Relaxed structures: C2As2Te

In a sheet of C2As2Te, a fraction x of the As atoms was replaced by P. Every composition used one cell of 10 atoms with 4 of these sites, and the atoms and the in-plane lattice relaxed.

A sheet of C2As2Te, relaxed in PBEsol (GPAW):
10
Lattice="0 5.4245 0 -3.1407 0 0 0 0 19.4826" pbc="T T F"
As 0 1.816 6.542
As -1.57 4.529 6.542
C 0 0.007 7.419
C -1.57 2.72 7.419
Te 0 0 9.741
Te -1.57 2.712 9.741
C -1.57 2.705 12.064
C 0 5.417 12.064
As -1.57 0.896 12.94
As 0 3.608 12.94

A sheet of C4As3PTe2, relaxed in PBEsol (GPAW):
10
Lattice="0 5.3649 0 -3.0997 0 0 0 0 19.3592" pbc="T T F"
As -1.55 4.51 6.38
P 0 1.802 6.633
C 0 0.083 7.276
C -1.55 2.652 7.295
Te -1.55 2.672 9.727
Te 0 5.358 9.705
C -1.55 2.661 12.004
C 0 5.342 11.99
As -1.55 0.87 12.887
As 0 3.557 12.898

A sheet of C2AsPTe, relaxed in PBEsol (GPAW):
10
Lattice="0 5.3009 0 -3.0574 0 0 0 0 19.283" pbc="T T F"
As -1.529 4.455 6.355
P 0 1.779 6.576
C 0 0.079 7.274
C -1.529 2.622 7.275
Te 0 0 9.642
Te -1.529 2.65 9.642
C -1.529 2.678 12.008
C 0 5.222 12.009
P 0 3.521 12.708
As -1.529 0.846 12.928

A sheet of C4AsP3Te2, relaxed in PBEsol (GPAW):
10
Lattice="0 5.2259 0 -3.0244 0 0 0 0 19.2069" pbc="T T F"
P -1.512 4.373 6.446
P 0 1.764 6.46
C 0 0.021 7.183
C -1.512 2.634 7.197
Te 0 0.002 9.612
Te -1.512 2.614 9.639
C 0 0.027 11.955
C -1.512 2.543 11.965
P -1.512 0.858 12.676
As 0 3.454 12.901

A sheet of C2P2Te, relaxed in PBEsol (GPAW):
10
Lattice="0 5.158 0 -2.99 0 0 0 0 19.1307" pbc="T T F"
P 0 1.734 6.41
P -1.495 4.313 6.41
C 0 0.014 7.166
C -1.495 2.593 7.166
Te 0 0 9.565
Te -1.495 2.579 9.565
C -1.495 2.565 11.965
C 0 5.144 11.965
P -1.495 0.845 12.721
P 0 3.424 12.721
